Relaxed structures from a DFT study of interstitial H in amorphous In-Ga-Zn oxide (In:Ga:Zn = 2:1:2)

They can include metastable forms and reference structures, such as a clean host or a free molecule. Learned potentials proposed many of the starting structures, and made any amorphous part.

A periodic cell (Ga14HIn28O91Zn28, charge +1), relaxed in r2SCAN:
162
Lattice="12.6937 0 0 0 12.6937 0 0 0 12.6937" pbc="T T T"
Zn 12.119 4.388 0.065
O 10.015 0.333 0.186
In 10.392 9.132 0.166
Zn 6.801 9.936 0.25
O 3.882 6.425 0.421
O 8.771 10.547 0.426
Ga 5.66 6.628 0.51
O 6.973 8.042 0.487
O 0.4 12.565 0.685
In 2.674 4.854 1.135
In 1.066 10.587 1.214
O 2.705 1.659 1.337
O 2.478 9.074 1.339
Ga 4.521 2.06 1.429
O 5.85 11.258 1.357
In 11.527 1.218 1.462
O 4.496 3.879 1.633
Ga 9.097 11.987 1.566
In 12.198 7.279 1.679
O 11.975 9.679 1.748
In 8.092 2.794 1.773
O 11.8 5.138 1.784
O 10.047 7.823 1.818
O 7.928 0.727 2.065
O 1.588 6.558 2.076
In 8.184 7.066 2.081
O 6.288 6.154 2.182
In 4.078 10.585 2.247
O 10.123 2.688 2.366
H 1.153 3.192 2.672
O 10.607 12.243 2.727
O 5.157 0.992 2.767
Ga 2.839 7.8 2.79
O 4.531 8.671 2.786
O 1.858 3.841 2.877
O 2.198 11.405 2.916
Ga 6.483 12.277 2.863
In 1.905 0.794 3.04
Ga 10.649 4.349 3.003
O 0.094 1.714 3.071
O 8.104 11.294 3.173
O 7.115 3.637 3.28
O 9.242 5.541 3.279
Zn 11.343 10.479 3.43
In 5.25 4.68 3.465
In 0.841 5.417 3.762
O 12.19 7.097 3.784
O 7.687 8.199 3.783
O 3.743 6.349 3.853
Zn 10.239 7.222 4.036
In 9.244 0.526 4.068
In 5.721 7.628 4.075
O 5.151 11.434 4.063
O 1.961 8.533 4.365
O 11.854 4.201 4.488
O 10.379 9.12 4.552
In 8.506 9.912 4.658
Zn 1.903 10.549 4.745
O 7.254 0.878 4.83
Zn 12.018 2.194 4.798
In 4.775 0.844 4.855
O 2.688 1.021 4.95
O 4.949 3.036 4.874
Zn 6.939 2.807 4.993
Zn 12.594 8.579 5.046
O 12.618 10.623 4.977
O 10.109 2.068 5.112
Zn 8.198 5.436 5.095
O 6.303 5.837 5.074
O 9.604 11.876 5.678
O 1.258 5.663 5.789
O 9.893 6.16 5.755
In 2.967 7.275 5.8
O 4.917 8.291 5.981
O 7.184 10.456 6.134
O 0.014 0.945 6.159
In 5.049 10.492 6.215
O 3.019 10.829 6.243
O 7.965 3.797 6.315
In 11.845 5.402 6.36
Ga 1.751 1.432 6.499
Zn 4.226 3.738 6.506
In 11.569 11.75 6.54
Ga 9.534 2.848 6.63
O 11.96 7.586 6.601
In 7.609 12.543 6.629
O 5.382 12.632 6.667
O 3.754 5.607 6.886
Zn 5.864 6.714 6.891
O 2.248 3.16 7.052
O 7.795 7.695 7.16
In 9.946 7.711 7.165
O 10.86 3.834 7.421
Ga 2.066 4.991 7.497
O 2.047 8.187 7.504
O 8.586 1.646 7.745
O 5.182 2.582 7.709
Zn 2.131 10.219 7.816
O 9.899 9.642 7.888
O 0.26 10.82 8.049
O 2.326 0.733 8.147
Zn 4.388 0.798 8.115
In 7.786 9.638 8.091
Zn 0.326 7.645 8.184
In 6.965 3.406 8.296
O 6.356 5.468 8.316
O 0.508 5.649 8.333
O 5.869 10.556 8.544
O 8.153 11.821 8.513
O 11.053 12.451 8.549
Zn 0.624 12.538 8.843
Zn 7.881 6.565 8.863
Ga 9.511 0.623 9.043
O 9.902 6.447 8.989
Zn 2.268 2.623 9.193
Zn 11.242 10.203 9.176
O 2.887 4.649 9.342
O 4.592 7.368 9.316
Zn 2.798 7.941 9.278
In 10.42 4.283 9.406
O 3.113 9.939 9.492
O 0.472 3.207 9.736
O 8.369 4.143 9.659
O 11.983 8.305 9.674
Ga 6.735 12.007 9.735
O 5.402 0.573 9.781
In 4.824 5.409 9.8
O 7.262 8.37 9.77
In 5.28 9.22 10.033
O 10.442 2.134 10.073
O 5.715 3.538 10.368
In 1.093 5.209 10.413
O 8.398 0.42 10.59
Ga 10.874 7.056 10.597
O 0.456 0.46 10.682
Ga 12.192 2.074 10.73
O 3.086 1.956 10.852
Ga 4.916 1.989 10.891
O 11.542 5.293 10.916
O 1.895 7.247 10.864
O 10.81 10.599 11.14
Zn 0.543 8.624 11.17
Zn 7.317 4.229 11.33
Zn 2.978 10.523 11.292
O 6.456 11.045 11.293
Zn 7.662 7.474 11.397
Zn 9.222 11.653 11.506
O 6.365 5.934 11.584
O 9.498 7.72 11.576
Zn 9.303 1.833 11.73
Zn 12.257 11.719 11.688
O 1.032 10.356 11.771
O 4.438 9.206 11.924
In 2.05 0.794 12.237
O 1.332 4.544 12.353
O 12 7.739 12.362
Zn 3.028 7.97 12.388
Zn 5.261 12.202 12.391
O 11.894 2.486 12.496
O 8.392 3.282 12.541
O 5.407 1.466 12.601
O 3.332 11.862 12.624

A periodic cell (Ga14HIn28O91Zn28, charge +1), relaxed in HSE06:
162
Lattice="12.6937 0 0 0 12.6937 0 0 0 12.6937" pbc="T T T"
Zn 12.141 4.392 0.058
O 10.013 0.354 0.203
In 10.403 9.134 0.162
Zn 6.82 9.963 0.266
O 8.797 10.559 0.446
O 3.9 6.439 0.466
Ga 5.68 6.617 0.515
O 6.967 8.062 0.51
O 0.411 12.552 0.687
In 2.668 4.88 1.143
In 1.08 10.574 1.208
O 2.71 1.631 1.353
Ga 4.515 2.063 1.443
O 2.501 9.083 1.351
O 5.834 11.265 1.378
In 11.535 1.223 1.453
Ga 9.108 12.002 1.577
O 4.466 3.878 1.66
In 12.183 7.288 1.686
O 11.99 9.684 1.745
In 8.118 2.784 1.781
O 11.794 5.164 1.764
O 10.037 7.838 1.804
O 7.942 0.73 2.088
O 1.582 6.57 2.093
In 8.182 7.098 2.095
O 6.306 6.157 2.188
O 10.145 2.721 2.335
In 4.084 10.581 2.272
H 1.141 3.192 2.663
O 10.606 12.255 2.74
O 5.178 1.008 2.779
Ga 2.839 7.801 2.803
O 4.516 8.688 2.835
O 1.822 3.863 2.855
O 2.205 11.4 2.912
Ga 6.488 12.287 2.87
In 1.896 0.777 3.038
Ga 10.653 4.376 2.98
O 0.105 1.711 3.053
O 8.104 11.3 3.189
O 7.125 3.635 3.267
O 9.248 5.563 3.27
Zn 11.339 10.473 3.427
In 5.264 4.676 3.459
In 0.827 5.428 3.762
O 12.179 7.102 3.78
O 7.662 8.211 3.787
O 3.758 6.349 3.857
In 9.244 0.49 4.096
Zn 10.235 7.23 4.055
In 5.711 7.611 4.07
O 5.152 11.448 4.066
O 1.957 8.511 4.383
O 11.839 4.215 4.473
O 10.351 9.133 4.54
In 8.486 9.909 4.661
Zn 1.894 10.529 4.741
In 4.769 0.849 4.85
O 7.265 0.863 4.844
Zn 12.009 2.196 4.767
O 2.691 1.018 4.935
O 4.958 3.034 4.87
Zn 6.943 2.792 4.973
O 12.611 10.613 4.984
O 10.105 2.056 5.097
Zn 8.206 5.408 5.069
O 6.311 5.832 5.061
Zn 12.586 8.568 5.061
O 9.614 11.868 5.701
O 1.227 5.66 5.781
O 9.877 6.167 5.765
In 2.98 7.274 5.807
O 4.922 8.291 5.971
O 0.023 0.947 6.136
O 7.176 10.457 6.141
In 5.049 10.496 6.172
O 3.029 10.8 6.229
O 7.972 3.779 6.3
In 11.825 5.4 6.346
Ga 1.755 1.434 6.485
Zn 4.219 3.734 6.499
In 11.586 11.769 6.533
Ga 9.54 2.835 6.617
O 11.928 7.573 6.607
In 7.6 12.536 6.636
O 5.376 12.631 6.653
O 3.726 5.602 6.88
Zn 5.914 6.727 6.862
O 2.245 3.16 7.02
O 7.783 7.713 7.172
In 9.927 7.69 7.195
O 10.84 3.847 7.417
Ga 2.044 4.979 7.476
O 2.04 8.165 7.504
O 8.6 1.639 7.731
O 5.197 2.598 7.712
Zn 2.13 10.199 7.804
O 9.872 9.604 7.927
O 0.26 10.832 8.041
O 2.327 0.748 8.134
Zn 4.413 0.804 8.117
In 7.778 9.647 8.104
Zn 0.317 7.616 8.175
In 6.976 3.415 8.274
O 6.359 5.464 8.302
O 0.502 5.632 8.328
O 8.143 11.831 8.509
O 11.057 12.458 8.529
O 5.886 10.56 8.58
Zn 0.626 12.55 8.837
Zn 7.847 6.597 8.88
Ga 9.518 0.621 9.03
O 9.866 6.432 9.003
Zn 2.262 2.618 9.196
Zn 11.242 10.19 9.171
O 2.873 4.639 9.323
Zn 2.807 7.937 9.277
In 10.398 4.278 9.401
O 4.592 7.346 9.352
O 3.122 9.929 9.472
O 0.478 3.205 9.747
O 8.358 4.088 9.659
In 4.805 5.382 9.743
O 11.977 8.285 9.672
Ga 6.737 12.005 9.749
O 5.424 0.594 9.787
O 7.254 8.374 9.784
In 5.274 9.206 10.024
O 10.455 2.141 10.076
O 5.679 3.559 10.382
In 1.093 5.204 10.401
O 8.43 0.407 10.579
Ga 10.862 7.048 10.592
O 0.461 0.462 10.682
Ga 12.196 2.075 10.736
O 3.082 1.946 10.857
Ga 4.907 1.997 10.899
O 11.532 5.288 10.894
O 1.896 7.239 10.859
O 10.829 10.601 11.146
Zn 0.532 8.597 11.174
Zn 7.301 4.224 11.329
Zn 2.975 10.516 11.275
O 6.478 11.076 11.321
Zn 7.666 7.502 11.427
Zn 9.249 11.659 11.524
O 6.404 5.943 11.61
O 9.506 7.746 11.565
Zn 9.287 1.833 11.714
Zn 12.293 11.704 11.685
O 1.043 10.326 11.78
O 4.431 9.213 11.896
In 2.054 0.796 12.244
O 1.349 4.581 12.346
O 11.993 7.735 12.378
Zn 3.05 7.96 12.386
Zn 5.254 12.21 12.403
O 11.94 2.483 12.503
O 8.354 3.252 12.547
O 5.388 1.479 12.609
O 3.327 11.874 12.583

A periodic cell (Ga14HIn28O91Zn28, net moment 1 μB), relaxed in r2SCAN:
162
Lattice="12.6937 0 0 0 12.6937 0 0 0 12.6937" pbc="T T T"
H 10.453 4.132 0.017
Zn 12.148 4.283 0.067
O 10.016 0.391 0.172
In 10.456 9.103 0.223
O 3.867 6.307 0.253
O 6.905 8.08 0.417
Zn 6.904 9.992 0.382
O 8.816 10.571 0.444
Ga 5.62 6.612 0.45
O 0.365 12.51 0.614
In 2.736 4.696 1.149
O 2.784 1.833 1.228
In 1.11 10.606 1.232
O 1.942 8.671 1.267
In 11.601 1.177 1.436
Ga 4.634 2.055 1.362
O 5.901 11.327 1.389
O 4.682 3.876 1.549
In 12.529 7.346 1.635
Ga 9.128 12.033 1.558
In 8.151 2.867 1.811
O 11.984 5.11 1.817
O 10.047 7.801 1.843
O 11.96 9.724 1.762
In 8.168 7.084 2.035
O 7.965 0.787 2.066
O 6.277 6.174 2.119
O 1.722 6.34 2.151
O 10.193 2.715 2.273
In 4.177 10.768 2.44
O 4.407 8.74 2.597
O 10.62 12.247 2.716
O 5.133 0.989 2.763
Ga 2.777 7.789 2.77
O 2.263 11.376 2.83
Ga 10.719 4.361 2.939
Ga 6.562 12.383 2.91
In 1.998 1.769 3.138
O 2.244 3.824 3.077
O -0.001 1.585 3.15
O 9.264 5.503 3.167
O 8.146 11.341 3.183
O 7.157 3.672 3.335
In 5.253 4.687 3.449
Zn 11.349 10.474 3.461
O 7.556 8.33 3.615
In 0.878 5.227 3.724
O 12.287 7.089 3.715
O 3.852 6.432 3.849
Zn 10.34 7.224 3.872
In 5.643 7.689 3.961
In 9.288 0.506 4.079
O 5.266 11.474 4.129
O 1.982 8.528 4.368
O 11.848 4.174 4.485
O 10.334 9.087 4.57
In 8.471 9.895 4.631
Zn 1.865 10.651 4.595
O 7.249 0.862 4.791
Zn 11.964 2.173 4.826
O 4.934 3.019 4.841
In 4.739 0.809 4.876
O 2.665 1.059 4.98
Zn 6.911 2.783 5.015
Zn 8.233 5.378 4.96
O 6.358 5.888 4.982
Zn 12.666 8.547 5.015
O 12.612 10.604 4.998
O 10.043 2.124 5.076
O 9.911 6.17 5.638
O 9.623 11.909 5.715
O 1.27 5.631 5.757
In 2.987 7.235 5.773
O 4.922 8.302 5.931
O 7.183 10.444 6.14
O 3.023 10.847 6.104
O 12.672 0.998 6.224
O 7.942 3.815 6.311
In 11.845 5.406 6.324
In 5.04 10.461 6.334
Zn 4.195 3.716 6.473
Ga 1.728 1.398 6.564
Ga 9.499 2.853 6.632
O 11.981 7.58 6.57
In 11.598 11.828 6.62
In 7.618 12.531 6.606
O 5.404 12.606 6.678
Zn 5.974 6.728 6.772
O 3.752 5.579 6.876
In 9.943 7.734 7.033
O 2.244 3.138 7.079
O 7.787 7.694 7.115
O 10.838 3.834 7.396
Zn 1.931 10.089 7.44
Ga 2.048 4.982 7.476
O 2.045 8.135 7.485
O 5.231 2.582 7.634
O 8.566 1.63 7.739
O 9.85 9.594 7.887
O 0.217 10.837 7.996
O 2.466 0.71 8.14
Zn 4.45 0.827 8.101
In 7.765 9.623 8.083
Zn 0.306 7.605 8.193
In 6.947 3.461 8.289
O 6.34 5.529 8.306
O 0.475 5.619 8.289
O 8.037 11.799 8.52
O 5.776 10.451 8.573
O 10.867 12.296 8.609
Zn 7.914 6.571 8.824
O 9.896 6.441 8.924
Ga 9.429 0.581 9.055
Zn 11.184 10.266 9.145
Zn 1.41 12.002 9.088
Zn 2.266 2.621 9.194
O 2.87 4.664 9.325
O 4.523 7.483 9.327
Zn 2.786 8.239 9.302
In 10.451 4.253 9.395
O 2.656 10.334 9.351
O 11.947 8.333 9.637
O 0.455 3.191 9.694
O 8.385 4.107 9.654
In 4.77 5.493 9.747
O 5.401 0.578 9.788
O 7.327 8.345 9.776
Ga 6.689 11.983 9.781
O 10.448 2.087 10.116
In 5.417 9.16 10.191
O 5.671 3.573 10.32
In 1.082 5.217 10.393
Ga 10.853 7.065 10.523
O 0.571 0.345 10.567
O 8.344 0.365 10.623
Ga 12.248 1.932 10.613
O 1.833 7.274 10.724
O 11.574 5.325 10.826
O 3.077 1.985 10.857
Ga 4.901 2.008 10.879
Zn 0.491 8.637 11.144
Zn 2.913 10.588 11.245
O 10.827 10.554 11.167
Zn 7.277 4.234 11.295
O 6.38 10.952 11.305
Zn 7.724 7.434 11.413
O 6.38 5.96 11.528
Zn 9.309 11.658 11.509
O 9.538 7.715 11.59
Zn 12.299 11.682 11.625
Zn 9.225 1.823 11.715
O 4.154 9.178 11.808
O 1.024 10.321 11.795
In 1.96 0.871 12.266
O 12.32 2.324 12.445
O 1.315 4.651 12.374
O 12.023 7.709 12.373
Zn 2.862 7.843 12.379
Zn 5.204 12.171 12.401
O 5.483 1.434 12.544
O 8.309 3.266 12.533
O 3.291 11.932 12.57

A periodic cell (Ga14HIn28O91Zn28, net moment 1 μB), relaxed in HSE06:
162
Lattice="12.6937 0 0 0 12.6937 0 0 0 12.6937" pbc="T T T"
Zn 12.194 4.298 0.034
O 10.071 0.327 0.228
In 10.494 9.121 0.241
O 3.949 6.294 0.269
Zn 6.901 10.048 0.352
O 8.832 10.575 0.447
Ga 5.694 6.563 0.525
O 6.857 8.159 0.505
O 0.427 12.591 0.612
In 2.765 4.716 1.125
O 2.83 1.792 1.237
In 1.117 10.591 1.248
O 1.941 8.644 1.265
Ga 4.665 2.083 1.398
O 5.903 11.348 1.414
In 11.611 1.177 1.453
O 4.675 3.895 1.594
In 12.533 7.319 1.628
Ga 9.145 12.002 1.593
O 11.901 5.162 1.701
O 10.016 7.823 1.834
O 11.964 9.759 1.763
In 8.177 2.766 1.878
O 7.942 0.739 1.988
In 8.136 7.122 2.042
O 1.72 6.318 2.138
O 10.212 2.793 2.163
O 6.23 6.248 2.259
In 4.199 10.743 2.446
O 4.367 8.728 2.634
O 5.181 1.014 2.784
Ga 2.747 7.782 2.794
O 2.282 11.326 2.82
O 10.631 12.256 2.752
Ga 10.724 4.416 2.894
Ga 6.579 12.383 2.939
O 2.217 3.821 3.036
O 0.011 1.627 3.12
In 2.005 1.779 3.119
O 9.254 5.522 3.143
O 8.171 11.342 3.213
O 7.134 3.664 3.286
In 5.237 4.687 3.482
Zn 11.355 10.462 3.486
In 0.91 5.232 3.733
O 12.28 7.075 3.695
O 7.545 8.31 3.67
O 3.806 6.395 3.907
Zn 10.327 7.264 3.85
In 5.619 7.659 3.932
O 5.269 11.468 4.126
In 9.327 0.399 4.171
O 11.849 4.205 4.431
O 1.979 8.49 4.404
O 10.31 9.109 4.583
Zn 1.875 10.631 4.6
In 8.437 9.869 4.652
O 7.291 0.816 4.773
Zn 11.972 2.186 4.801
O 4.936 2.98 4.848
In 4.699 0.751 4.861
O 2.642 1.007 4.937
Zn 6.906 2.724 4.942
Zn 8.239 5.361 4.908
O 10.047 2.121 4.992
O 6.364 5.861 4.983
Zn 12.692 8.523 5.012
O 12.624 10.585 5.01
O 9.877 6.218 5.631
O 1.235 5.65 5.757
In 3.011 7.206 5.817
O 9.642 11.892 5.815
O 4.926 8.259 5.9
O 7.19 10.474 6.148
O 3.037 10.818 6.108
O 12.657 0.977 6.198
O 7.955 3.762 6.232
In 11.783 5.437 6.259
Zn 4.091 3.653 6.415
In 5.039 10.414 6.362
Ga 1.716 1.352 6.526
Ga 9.517 2.816 6.566
O 11.961 7.588 6.564
In 11.63 11.81 6.637
In 7.585 12.52 6.642
Zn 6.143 6.824 6.686
O 5.398 12.654 6.683
O 2.163 3.12 6.898
O 3.673 5.518 7.001
In 9.945 7.774 7.042
O 7.824 7.77 7.148
O 10.813 3.847 7.329
Ga 1.893 4.892 7.436
O 2.06 8.101 7.516
Zn 1.96 10.06 7.466
O 8.583 1.602 7.681
O 5.146 2.746 7.769
O 9.817 9.578 7.979
O 0.248 10.847 8.005
O 2.481 0.751 8.135
Zn 4.511 0.887 8.13
In 7.74 9.674 8.142
In 6.998 3.491 8.167
O 6.423 5.553 8.208
Zn 0.301 7.573 8.178
O 0.366 5.587 8.282
O 5.68 10.171 8.392
O 7.936 11.824 8.591
O 10.867 12.264 8.61
O 9.886 6.43 8.942
Zn 7.906 6.661 8.867
Ga 9.495 0.635 9.018
Zn 1.44 12.005 9.091
Zn 2.217 2.542 9.212
O 2.7 4.532 9.245
In 4.572 5.358 9.168
Zn 11.198 10.254 9.172
In 10.454 4.292 9.319
Zn 2.79 8.193 9.338
O 4.492 7.362 9.443
O 2.652 10.322 9.371
O 8.387 4.002 9.613
O 11.984 8.312 9.645
O 0.441 3.197 9.691
O 5.532 0.759 9.802
O 10.487 2.098 9.944
O 7.309 8.322 9.858
Ga 6.892 12.277 10.028
In 5.395 9.124 10.128
O 5.544 3.775 10.372
In 1.045 5.209 10.397
Ga 10.867 7.073 10.527
O 0.61 0.393 10.591
Ga 12.246 1.938 10.577
O 8.495 0.441 10.668
O 1.813 7.234 10.759
O 3.103 1.936 10.852
Ga 4.906 2.145 10.893
O 11.503 5.291 10.877
Zn 7.235 4.274 11.15
Zn 0.503 8.639 11.171
O 10.91 10.574 11.188
Zn 2.949 10.554 11.262
O 6.381 11.044 11.288
Zn 7.785 7.525 11.548
O 9.596 7.875 11.52
Zn 9.397 11.657 11.546
Zn 12.363 11.71 11.647
Zn 9.635 1.847 11.751
O 4.194 9.159 11.767
O 1.061 10.329 11.831
O 7.001 5.844 12.129
In 2.089 0.797 12.268
O 11.753 2.424 12.334
O 1.388 4.492 12.323
O 12.038 7.702 12.39
Zn 2.933 7.812 12.382
O 5.516 1.528 12.546
O 8.513 3.321 12.52
Zn 5.249 12.249 12.451
H 9.127 4.059 12.627
O 3.365 11.892 12.582

A periodic cell (Ga14HIn28O91Zn28, charge -1), relaxed in r2SCAN:
162
Lattice="12.6937 0 0 0 12.6937 0 0 0 12.6937" pbc="T T T"
Zn 12.097 4.144 0.032
O 10.02 0.497 0.219
In 10.467 9.149 0.186
O 3.882 6.363 0.284
Zn 6.915 10.041 0.296
O 8.837 10.636 0.4
Ga 5.641 6.647 0.488
O 6.925 8.12 0.469
O 0.318 12.405 0.629
In 2.703 4.779 1.136
In 1.115 10.572 1.248
O 2.801 1.777 1.292
O 2.377 8.924 1.278
O 5.838 11.299 1.344
Ga 4.63 2.06 1.377
In 11.641 1.14 1.452
O 4.643 3.888 1.555
In 12.273 7.193 1.632
Ga 9.116 12.056 1.573
O 11.952 5.018 1.807
O 10.066 7.779 1.783
O 11.991 9.646 1.767
In 8.099 2.852 1.884
In 8.191 7.076 2.037
O 7.955 0.768 2.132
O 6.315 6.144 2.128
O 1.63 6.476 2.079
O 10.157 2.66 2.333
In 4.111 10.635 2.358
O 4.534 8.671 2.683
O 10.604 12.229 2.734
O 5.219 1.04 2.776
Ga 2.821 7.795 2.751
O 2.267 11.412 2.832
Ga 6.516 12.308 2.863
O 2.19 3.883 3.027
Ga 10.709 4.304 2.968
O 8.104 11.276 3.132
O 12.69 1.581 3.173
In 1.991 1.82 3.165
O 9.287 5.499 3.176
O 7.184 3.703 3.446
Zn 11.358 10.471 3.427
In 5.23 4.662 3.458
In 0.854 5.283 3.699
O 12.214 7.037 3.745
O 7.67 8.215 3.72
O 3.818 6.38 3.807
Zn 10.268 7.19 3.968
In 5.711 7.628 4.011
In 9.259 0.529 4.089
O 5.212 11.448 4.063
O 1.962 8.518 4.332
O 11.856 4.162 4.506
O 10.363 9.081 4.526
In 8.511 9.909 4.63
Zn 1.856 10.659 4.562
In 4.729 0.767 4.844
O 4.891 3.002 4.841
O 7.269 0.872 4.861
Zn 11.971 2.169 4.858
Zn 8.192 5.315 4.944
O 2.664 1.085 4.982
O 6.314 5.835 5.031
Zn 12.623 8.544 4.989
O 12.608 10.603 4.974
O 10.06 2.109 5.125
Zn 6.853 2.764 5.101
O 1.272 5.636 5.742
O 9.86 6.125 5.682
In 2.968 7.217 5.728
O 9.628 11.894 5.692
O 4.891 8.253 5.902
O 7.191 10.475 6.082
O 3.003 10.849 6.067
O 0.001 0.998 6.248
In 11.839 5.402 6.327
In 5.021 10.423 6.266
O 7.926 3.807 6.365
Zn 4.205 3.71 6.49
Ga 1.754 1.4 6.578
O 11.927 7.577 6.56
In 11.603 11.822 6.586
O 5.385 12.595 6.647
Ga 9.494 2.864 6.656
In 7.605 12.528 6.658
Zn 5.91 6.706 6.818
O 3.761 5.582 6.863
O 2.255 3.148 7.092
O 7.728 7.703 7.121
In 9.882 7.698 7.073
O 10.828 3.849 7.429
Zn 1.933 10.076 7.404
Ga 2.056 4.998 7.475
O 2.03 8.122 7.453
O 5.275 2.587 7.629
O 8.594 1.624 7.77
O 9.798 9.582 7.875
O 0.219 10.83 7.96
O 2.516 0.712 8.137
Zn 4.511 0.812 8.103
In 7.698 9.66 8.057
Zn 0.285 7.617 8.16
O 0.479 5.634 8.267
O 5.64 10.224 8.305
In 6.959 3.473 8.355
O 6.344 5.529 8.365
O 7.936 11.788 8.584
O 10.84 12.262 8.57
O 9.81 6.449 8.946
Zn 7.839 6.669 8.86
Zn 1.446 11.987 9.038
Ga 9.545 0.69 9.086
Zn 11.152 10.267 9.109
Zn 2.301 2.644 9.194
O 2.863 4.691 9.323
O 4.515 7.476 9.338
Zn 2.78 8.218 9.261
O 2.651 10.308 9.328
In 10.449 4.269 9.432
O 11.933 8.353 9.608
O 0.485 3.208 9.686
O 5.471 0.672 9.801
O 8.405 3.989 9.761
In 4.756 5.512 9.796
O 7.3 8.419 9.803
Ga 6.916 12.283 10.022
O 10.559 2.07 10.085
In 5.37 9.253 10.076
O 5.629 3.617 10.354
In 1.07 5.237 10.396
O 0.604 0.291 10.506
Ga 10.824 7.098 10.497
Ga 12.347 1.909 10.603
O 8.466 0.496 10.659
O 1.879 7.279 10.738
O 11.598 5.406 10.753
O 3.055 2.008 10.872
Ga 4.87 2.049 10.913
Zn 0.493 8.585 11.12
O 10.852 10.578 11.147
Zn 2.887 10.599 11.222
O 6.369 11.038 11.267
Zn 7.24 4.259 11.354
Zn 7.698 7.509 11.431
O 6.388 6.006 11.557
O 9.523 7.774 11.567
Zn 12.383 11.634 11.583
Zn 9.465 11.81 11.55
Zn 9.479 2.162 11.844
O 4.233 9.26 11.766
O 1.039 10.241 11.805
In 1.89 0.933 12.311
H 10.552 3.57 12.303
Zn 2.942 7.926 12.348
O 1.274 4.669 12.376
O 12.008 7.715 12.359
Zn 5.107 12.163 12.386
O 12.656 2.149 12.451
O 3.209 11.966 12.519
O 5.43 1.412 12.552
O 8.002 3.124 12.609

A periodic cell (Ga14HIn28O91Zn28, charge -1), relaxed in HSE06:
162
Lattice="12.6937 0 0 0 12.6937 0 0 0 12.6937" pbc="T T T"
Zn 12.129 4.139 0.058
O 10.042 0.496 0.231
In 10.477 9.145 0.192
O 3.901 6.352 0.286
Zn 6.921 10.062 0.313
O 8.849 10.645 0.424
Ga 5.66 6.633 0.47
O 6.92 8.137 0.477
O 0.343 12.392 0.647
In 2.698 4.8 1.143
O 2.279 8.83 1.246
In 1.123 10.538 1.238
O 2.812 1.711 1.329
Ga 4.624 2.058 1.4
O 5.844 11.323 1.37
In 11.663 1.122 1.459
O 4.606 3.882 1.587
In 12.288 7.204 1.636
Ga 9.134 12.066 1.585
O 11.945 5.044 1.806
O 10.047 7.784 1.775
O 11.981 9.662 1.765
In 8.136 2.843 1.87
In 8.179 7.098 2.045
O 7.981 0.775 2.145
O 6.318 6.152 2.12
O 1.623 6.446 2.107
O 10.183 2.694 2.298
In 4.16 10.67 2.43
Ga 2.794 7.795 2.744
O 4.483 8.694 2.684
O 5.241 1.056 2.8
O 2.281 11.335 2.821
O 10.606 12.24 2.751
Ga 6.541 12.342 2.884
O 2.143 3.881 3.004
Ga 10.704 4.33 2.957
O 0.001 1.571 3.175
In 1.982 1.841 3.175
O 9.282 5.519 3.179
O 8.118 11.298 3.157
O 7.186 3.692 3.403
In 5.253 4.664 3.449
Zn 11.346 10.46 3.436
In 0.835 5.281 3.705
O 12.207 7.05 3.733
O 7.609 8.244 3.691
O 3.828 6.378 3.8
Zn 10.271 7.202 3.966
In 5.672 7.622 3.979
In 9.268 0.496 4.117
O 5.241 11.474 4.087
O 1.956 8.487 4.344
O 11.838 4.175 4.502
O 10.314 9.091 4.523
In 8.466 9.893 4.622
Zn 1.847 10.622 4.564
Zn 11.956 2.171 4.844
O 4.912 3.01 4.844
In 4.734 0.78 4.857
O 7.284 0.859 4.87
Zn 8.202 5.319 4.942
O 2.676 1.1 4.974
O 6.325 5.842 5.003
Zn 12.628 8.527 5.003
O 12.6 10.582 4.98
O 10.047 2.109 5.107
Zn 6.877 2.758 5.06
O 1.247 5.636 5.732
O 9.857 6.141 5.688
In 2.974 7.211 5.728
O 9.643 11.905 5.725
O 4.89 8.253 5.877
O 7.19 10.479 6.091
O 3.014 10.82 6.056
O 0.008 0.998 6.233
In 11.823 5.404 6.324
In 5.023 10.422 6.283
O 7.931 3.792 6.35
Zn 4.197 3.707 6.486
Ga 1.757 1.401 6.571
Ga 9.496 2.853 6.649
O 11.908 7.568 6.565
In 11.615 11.834 6.59
In 7.611 12.52 6.665
O 5.387 12.605 6.651
Zn 5.947 6.728 6.777
O 3.731 5.577 6.858
O 2.245 3.148 7.07
O 7.727 7.718 7.119
In 9.874 7.697 7.084
O 10.811 3.857 7.427
Zn 1.94 10.072 7.412
Ga 2.032 4.986 7.457
O 2.03 8.114 7.451
O 5.268 2.612 7.657
O 8.611 1.611 7.762
O 9.777 9.559 7.905
O 0.225 10.853 7.947
O 2.52 0.726 8.131
Zn 4.528 0.823 8.117
In 7.691 9.663 8.066
Zn 0.285 7.598 8.154
In 6.963 3.489 8.328
O 6.336 5.53 8.336
O 0.465 5.618 8.252
O 5.628 10.171 8.299
O 7.894 11.779 8.582
O 10.827 12.252 8.562
O 9.782 6.449 8.938
Zn 7.813 6.686 8.859
Zn 1.444 12.001 9.039
Ga 9.564 0.704 9.087
Zn 11.142 10.268 9.113
Zn 2.292 2.643 9.203
O 2.842 4.685 9.307
Zn 2.787 8.216 9.258
O 2.643 10.313 9.318
In 10.438 4.269 9.427
O 4.511 7.453 9.385
O 11.931 8.35 9.6
O 0.486 3.211 9.705
O 8.4 3.972 9.732
In 4.734 5.483 9.731
O 5.485 0.693 9.821
O 7.296 8.421 9.812
Ga 6.923 12.296 10.039
O 10.575 2.072 10.08
In 5.376 9.234 10.082
O 5.609 3.64 10.366
In 1.06 5.236 10.391
O 0.603 0.3 10.517
Ga 10.807 7.105 10.462
O 8.492 0.477 10.648
Ga 12.355 1.918 10.626
O 11.591 5.425 10.709
O 1.858 7.273 10.716
O 3.054 2.012 10.885
Ga 4.864 2.065 10.927
Zn 0.476 8.572 11.129
Zn 2.884 10.587 11.217
O 10.867 10.582 11.162
Zn 7.246 4.245 11.342
O 6.373 11.051 11.277
Zn 7.718 7.533 11.453
O 9.542 7.808 11.546
O 6.452 6.006 11.577
Zn 12.403 11.633 11.6
Zn 9.475 11.801 11.569
O 4.223 9.249 11.743
O 1.042 10.23 11.803
Zn 9.504 2.156 11.851
In 1.902 0.927 12.323
H 10.586 3.584 12.255
Zn 2.948 7.896 12.33
O 1.292 4.675 12.367
O 12.008 7.715 12.385
Zn 5.112 12.179 12.4
O 12.672 2.135 12.471
O 3.22 11.982 12.472
O 5.421 1.435 12.568
O 8.029 3.123 12.605
